Relaxed structures from a DFT study of SF6 adsorbed on bare α-quartz SiO2(0001), closed by siloxane bridges

They can include metastable forms and reference structures, such as a clean host or a free molecule. Learned potentials proposed many of the starting structures, and made any amorphous part.

A slab (F6H14O77SSi35), relaxed in r2SCAN+rVV10 with the first 56 atoms held:
133
Lattice="12.8783 0 0 -6.4392 11.153 0 0 0 29" pbc="T T F"
O 4.898 0.035 5
H 0.004 0.703 5.009
O 0.299 1.628 5
H 8.283 2.296 5.009
O 8.578 3.221 5
H 3.683 3.89 5.009
O 3.978 4.815 5
H -0.916 5.483 5.009
O -0.621 6.408 5
H 7.363 7.076 5.009
O 7.658 8.001 5
H 2.764 8.669 5.009
O 3.058 9.595 5
H -1.836 10.263 5.009
H 6.634 0.006 5.192
H 2.035 1.599 5.192
H 10.314 3.192 5.192
H 5.714 4.786 5.192
H 1.115 6.379 5.192
H -3.485 7.972 5.192
H 4.794 9.565 5.192
O 7.541 0.274 5.441
O 2.942 1.867 5.441
O -1.658 3.46 5.441
O 6.621 5.053 5.441
O 2.022 6.647 5.441
O -2.578 8.24 5.441
O 5.701 9.833 5.441
Si 4.106 0.968 6.098
Si -0.493 2.562 6.098
Si 7.786 4.155 6.098
Si 3.187 5.748 6.098
Si -1.413 7.341 6.098
Si 6.866 8.935 6.098
Si 2.267 10.528 6.098
O 9.677 0.513 6.697
O 5.077 2.107 6.697
O 0.478 3.7 6.697
O 8.757 5.293 6.697
O 4.157 6.887 6.697
O -0.442 8.48 6.697
O -5.042 10.073 6.697
O -0.869 1.538 7.291
O 7.41 3.131 7.291
O 2.81 4.724 7.291
O -1.789 6.317 7.291
O 6.49 7.911 7.291
O 1.891 9.504 7.291
O -2.709 11.097 7.291
Si 10.744 0.739 7.89
Si 6.144 2.333 7.89
Si 1.545 3.926 7.89
Si -3.054 5.519 7.89
Si 5.224 7.113 7.89
Si 0.625 8.706 7.89
Si -3.974 10.299 7.89
O 6.543 0.88 8.457
O 1.946 2.474 8.457
O 10.221 4.065 8.454
O 5.624 5.661 8.457
O 1.027 7.253 8.454
O -3.576 8.846 8.456
O 4.706 10.44 8.457
O 10.149 1.572 9.132
O 5.555 3.168 9.134
O 0.955 4.761 9.134
O -3.643 6.354 9.135
O 4.634 7.948 9.134
O 0.036 9.54 9.135
O -4.562 11.134 9.135
Si 1.864 1.482 9.719
Si 10.137 3.073 9.716
Si 5.542 4.668 9.719
Si 0.943 6.263 9.717
Si -3.657 7.854 9.719
Si 4.622 9.448 9.719
Si 0.022 11.041 9.719
O 7.704 0.244 10.69
O 0.551 1.585 10.668
O 3.105 1.839 10.692
O 8.826 3.179 10.668
O -1.496 3.426 10.683
O 4.23 4.772 10.669
O 6.786 5.024 10.69
O -0.37 6.374 10.664
O 2.186 6.617 10.688
O 7.909 7.959 10.669
O -2.414 8.213 10.689
O 3.31 9.554 10.669
O 5.865 9.802 10.69
O -1.291 11.146 10.669
Si 7.831 0.32 12.305
Si 0.507 1.432 12.293
Si 3.23 1.913 12.307
Si 8.787 3.028 12.293
Si -1.367 3.502 12.297
Si 4.188 4.62 12.293
Si 6.912 5.099 12.305
Si -0.412 6.213 12.288
Si 2.312 6.692 12.303
Si 7.867 7.806 12.294
Si -2.287 8.285 12.304
Si 3.267 9.401 12.294
Si 5.992 9.878 12.305
Si -1.333 10.993 12.294
O 8.862 1.476 12.709
O 4.261 3.069 12.712
O -0.331 4.658 12.688
O 7.943 6.255 12.709
O 3.342 7.849 12.709
O -1.257 9.442 12.71
O -5.855 11.034 12.709
O -0.843 2.085 12.847
O 3.759 0.496 12.856
O 6.376 0.599 12.935
O 1.775 2.192 12.938
O 7.441 3.683 12.856
O 10.06 3.786 12.931
O 2.842 5.277 12.853
O 5.458 5.378 12.935
O -1.76 6.867 12.852
O 0.857 6.969 12.934
O 6.52 8.461 12.856
O -3.741 8.564 12.935
O 1.92 10.057 12.855
O 4.538 10.158 12.935
F 1.297 4.664 15.251
F -0.566 3.469 15.495
F -0.659 5.696 15.518
S 0.148 4.606 16.322
F 0.949 3.516 17.125
F 0.857 5.742 17.147
F -1.004 4.548 17.391

A slab (F6H14O77SSi35), relaxed in r2SCAN+rVV10 with the first 56 atoms held:
133
Lattice="12.8783 0 0 -6.4392 11.153 0 0 0 29" pbc="T T F"
O 4.898 0.035 5
H 0.004 0.703 5.009
O 0.299 1.628 5
H 8.283 2.296 5.009
O 8.578 3.221 5
H 3.683 3.89 5.009
O 3.978 4.815 5
H -0.916 5.483 5.009
O -0.621 6.408 5
H 7.363 7.076 5.009
O 7.658 8.001 5
H 2.764 8.669 5.009
O 3.058 9.595 5
H -1.836 10.263 5.009
H 6.634 0.006 5.192
H 2.035 1.599 5.192
H 10.314 3.192 5.192
H 5.714 4.786 5.192
H 1.115 6.379 5.192
H -3.485 7.972 5.192
H 4.794 9.565 5.192
O 7.541 0.274 5.441
O 2.942 1.867 5.441
O -1.658 3.46 5.441
O 6.621 5.053 5.441
O 2.022 6.647 5.441
O -2.578 8.24 5.441
O 5.701 9.833 5.441
Si 4.106 0.968 6.098
Si -0.493 2.562 6.098
Si 7.786 4.155 6.098
Si 3.187 5.748 6.098
Si -1.413 7.341 6.098
Si 6.866 8.935 6.098
Si 2.267 10.528 6.098
O 9.677 0.513 6.697
O 5.077 2.107 6.697
O 0.478 3.7 6.697
O 8.757 5.293 6.697
O 4.157 6.887 6.697
O -0.442 8.48 6.697
O -5.042 10.073 6.697
O -0.869 1.538 7.291
O 7.41 3.131 7.291
O 2.81 4.724 7.291
O -1.789 6.317 7.291
O 6.49 7.911 7.291
O 1.891 9.504 7.291
O -2.709 11.097 7.291
Si 10.744 0.739 7.89
Si 6.144 2.333 7.89
Si 1.545 3.926 7.89
Si -3.054 5.519 7.89
Si 5.224 7.113 7.89
Si 0.625 8.706 7.89
Si -3.974 10.299 7.89
O 6.543 0.88 8.457
O 1.943 2.473 8.456
O 10.223 4.066 8.457
O 5.629 5.66 8.452
O 1.022 7.251 8.452
O -3.574 8.847 8.457
O 4.704 10.44 8.458
O 10.152 1.573 9.133
O 5.556 3.168 9.134
O 0.957 4.761 9.136
O -3.644 6.354 9.134
O 4.637 7.947 9.136
O 0.036 9.54 9.135
O -4.567 11.133 9.133
Si 1.86 1.48 9.718
Si 10.139 3.073 9.718
Si 5.545 4.67 9.714
Si 0.941 6.263 9.716
Si -3.658 7.854 9.718
Si 4.623 9.448 9.72
Si 0.023 11.041 9.719
O 7.705 0.242 10.689
O 0.55 1.587 10.67
O 3.104 1.832 10.687
O 8.826 3.18 10.667
O -1.496 3.425 10.689
O 4.229 4.779 10.658
O 6.785 5.025 10.688
O -0.371 6.367 10.667
O 2.183 6.63 10.684
O 7.908 7.959 10.668
O -2.414 8.21 10.689
O 3.311 9.551 10.671
O 5.866 9.806 10.69
O -1.289 11.146 10.669
Si 7.832 0.318 12.304
Si 0.509 1.436 12.296
Si 3.234 1.912 12.301
Si 8.784 3.028 12.292
Si -1.37 3.505 12.303
Si 4.186 4.62 12.282
Si 6.908 5.1 12.304
Si -0.414 6.214 12.292
Si 2.31 6.694 12.3
Si 7.866 7.807 12.293
Si -2.288 8.286 12.304
Si 3.268 9.399 12.296
Si 5.992 9.881 12.305
Si -1.332 10.993 12.294
O 8.861 1.476 12.707
O 4.269 3.068 12.693
O -0.339 4.662 12.703
O 7.939 6.256 12.709
O 3.343 7.847 12.712
O -1.257 9.442 12.708
O -5.855 11.038 12.71
O 2.833 5.27 12.832
O 3.761 0.497 12.856
O 6.378 0.597 12.935
O -0.837 2.092 12.859
O 1.781 2.195 12.935
O 7.437 3.684 12.854
O 10.055 3.785 12.933
O 5.452 5.38 12.93
O -1.76 6.869 12.854
O 0.858 6.97 12.935
O 6.52 8.464 12.855
O -3.742 8.565 12.934
O 1.921 10.055 12.856
O 4.538 10.158 12.936
F 1.183 4.455 15.233
F 3.34 3.946 15.453
F 2.662 6.055 15.697
S 2.268 4.676 16.349
F 1.879 3.298 17.001
F 1.2 5.405 17.246
F 3.356 4.896 17.464

A slab (F6H14O77SSi35), relaxed in r2SCAN+rVV10 with the first 56 atoms held:
133
Lattice="12.8783 0 0 -6.4392 11.153 0 0 0 29" pbc="T T F"
O 4.898 0.035 5
H 0.004 0.703 5.009
O 0.299 1.628 5
H 8.283 2.296 5.009
O 8.578 3.221 5
H 3.683 3.89 5.009
O 3.978 4.815 5
H -0.916 5.483 5.009
O -0.621 6.408 5
H 7.363 7.076 5.009
O 7.658 8.001 5
H 2.764 8.669 5.009
O 3.058 9.595 5
H -1.836 10.263 5.009
H 6.634 0.006 5.192
H 2.035 1.599 5.192
H 10.314 3.192 5.192
H 5.714 4.786 5.192
H 1.115 6.379 5.192
H -3.485 7.972 5.192
H 4.794 9.565 5.192
O 7.541 0.274 5.441
O 2.942 1.867 5.441
O -1.658 3.46 5.441
O 6.621 5.053 5.441
O 2.022 6.647 5.441
O -2.578 8.24 5.441
O 5.701 9.833 5.441
Si 4.106 0.968 6.098
Si -0.493 2.562 6.098
Si 7.786 4.155 6.098
Si 3.187 5.748 6.098
Si -1.413 7.341 6.098
Si 6.866 8.935 6.098
Si 2.267 10.528 6.098
O 9.677 0.513 6.697
O 5.077 2.107 6.697
O 0.478 3.7 6.697
O 8.757 5.293 6.697
O 4.157 6.887 6.697
O -0.442 8.48 6.697
O -5.042 10.073 6.697
O -0.869 1.538 7.291
O 7.41 3.131 7.291
O 2.81 4.724 7.291
O -1.789 6.317 7.291
O 6.49 7.911 7.291
O 1.891 9.504 7.291
O -2.709 11.097 7.291
Si 10.744 0.739 7.89
Si 6.144 2.333 7.89
Si 1.545 3.926 7.89
Si -3.054 5.519 7.89
Si 5.224 7.113 7.89
Si 0.625 8.706 7.89
Si -3.974 10.299 7.89
O 6.543 0.88 8.457
O 1.947 2.474 8.456
O 10.221 4.064 8.454
O 5.623 5.661 8.458
O 1.028 7.253 8.454
O -3.576 8.845 8.455
O 4.706 10.44 8.457
O 10.149 1.572 9.133
O 5.553 3.168 9.134
O 0.954 4.761 9.134
O -3.643 6.353 9.135
O 4.633 7.948 9.134
O 0.036 9.54 9.135
O -4.562 11.134 9.135
Si 1.864 1.482 9.718
Si 10.137 3.073 9.715
Si 5.541 4.668 9.72
Si 0.943 6.262 9.716
Si -3.658 7.854 9.718
Si 4.621 9.448 9.718
Si 0.022 11.041 9.719
O 7.704 0.245 10.69
O 0.551 1.586 10.666
O 3.106 1.838 10.691
O 8.827 3.18 10.668
O -1.496 3.427 10.681
O 4.229 4.772 10.67
O 6.784 5.022 10.69
O -0.372 6.374 10.661
O 2.185 6.614 10.688
O 7.908 7.959 10.668
O -2.415 8.213 10.688
O 3.309 9.555 10.668
O 5.865 9.802 10.689
O -1.291 11.145 10.669
Si 7.831 0.321 12.305
Si 0.507 1.431 12.29
Si 3.23 1.912 12.306
Si 8.788 3.028 12.294
Si -1.366 3.503 12.296
Si 4.186 4.62 12.295
Si 6.911 5.098 12.305
Si -0.414 6.213 12.285
Si 2.31 6.692 12.303
Si 7.866 7.806 12.293
Si -2.288 8.284 12.304
Si 3.266 9.401 12.293
Si 5.991 9.877 12.304
Si -1.333 10.993 12.294
O 8.863 1.477 12.709
O 4.26 3.069 12.712
O -0.329 4.659 12.686
O 7.942 6.255 12.708
O 3.341 7.849 12.707
O -1.257 9.441 12.71
O -5.855 11.034 12.707
O -0.844 2.084 12.844
O -1.761 6.865 12.849
O 3.759 0.496 12.856
O 6.376 0.599 12.935
O 1.775 2.191 12.936
O 7.442 3.683 12.857
O 10.061 3.786 12.931
O 2.84 5.277 12.857
O 5.458 5.377 12.936
O 0.855 6.973 12.93
O 6.519 8.461 12.855
O -3.742 8.564 12.935
O 1.92 10.057 12.855
O 4.537 10.158 12.934
F 1.147 5.082 15.411
F -0.232 3.335 15.461
F -1.054 5.404 15.513
S -0.003 4.601 16.371
F 1.045 3.799 17.226
F -1.155 4.119 17.327
F 0.222 5.867 17.278
